Relaxed crystal structures

V12Ge3Sb (Pmmm), relaxed in r2SCAN:
{"group": "Pmmm", "cell": {"a": 4.779, "b": 4.799, "c": 9.531}, "sites": [["V", "2i", 0.2553, 0, 0], ["V", "2j", 0.2405, 0, 0.5], ["V", "2r", 0, 0.5, 0.1242], ["V", "2r", 0, 0.5, 0.3675], ["V", "4v", 0.5, 0.2451, 0.2428], ["Ge", "1f", 0.5, 0.5, 0], ["Ge", "2q", 0, 0, 0.249], ["Sb", "1h", 0.5, 0.5, 0.5]]}

V12Ge3Sb (Pmmm), relaxed in PBEsol:
{"group": "Pmmm", "cell": {"a": 4.741, "b": 4.769, "c": 9.475}, "sites": [["V", "2i", 0.2549, 0, 0], ["V", "2j", 0.238, 0, 0.5], ["V", "2r", 0, 0.5, 0.1251], ["V", "2r", 0, 0.5, 0.3659], ["V", "4v", 0.5, 0.2438, 0.2426], ["Ge", "1f", 0.5, 0.5, 0], ["Ge", "2q", 0, 0, 0.2485], ["Sb", "1h", 0.5, 0.5, 0.5]]}

V2Ni (P42/mnm), relaxed in r2SCAN:
{"group": "P4_2/mnm", "cell": {"a": 8.917, "c": 4.597}, "sites": [["V", "4f", 0.3921, 0.3921, 0], ["V", "8i", 0.1242, 0.4633, 0], ["V", "8j", 0.1787, 0.1787, 0.2545], ["Ni", "2a", 0, 0, 0], ["Ni", "8i", 0.068, 0.7408, 0]]}

V12CoGa3 (Pmmm), relaxed in r2SCAN:
{"group": "Pmmm", "cell": {"a": 4.703, "b": 4.726, "c": 9.467}, "sites": [["V", "2i", 0.2563, 0, 0], ["V", "2j", 0.2471, 0, 0.5], ["V", "2r", 0, 0.5, 0.1153], ["V", "2r", 0, 0.5, 0.3674], ["V", "4v", 0.5, 0.2573, 0.2434], ["Co", "1f", 0.5, 0.5, 0], ["Ga", "1h", 0.5, 0.5, 0.5], ["Ga", "2q", 0, 0, 0.2496]]}

V6Cr5Ru (Immm), relaxed in r2SCAN:
{"group": "Immm", "cell": {"a": 4.176, "b": 5.904, "c": 12.484}, "sites": [["V", "4g", 0, 0.2463, 0], ["V", "8l", 0, 0.2515, 0.3321], ["Cr", "2b", 0, 0.5, 0.5], ["Cr", "4i", 0, 0, 0.1662], ["Cr", "4j", 0.5, 0, 0.3324], ["Ru", "2c", 0.5, 0.5, 0]]}

TiV6Mo3 (P21/m), relaxed in r2SCAN:
{"group": "P2_1/m", "cell": {"a": 7.541, "b": 4.286, "c": 9.2, "beta": 105.73}, "sites": [["Ti", "2e", 0.0493, 0.25, 0.3994], ["V", "2e", 0.1619, 0.25, 0.7112], ["V", "2e", 0.3511, 0.25, 0.2986], ["V", "2e", 0.552, 0.25, 0.9011], ["V", "2e", 0.737, 0.25, 0.4954], ["V", "2e", 0.8556, 0.25, 0.7913], ["V", "2e", 0.9468, 0.25, 0.0951], ["Mo", "2e", 0.2448, 0.25, 0.0056], ["Mo", "2e", 0.4514, 0.25, 0.6016], ["Mo", "2e", 0.6513, 0.25, 0.1975]]}

V3Ge (Pm-3n), relaxed in r2SCAN:
{"group": "Pm-3n", "cell": {"a": 4.736}, "sites": [["V", "6c", 0.25, 0, 0.5], ["Ge", "2a", 0, 0, 0]]}
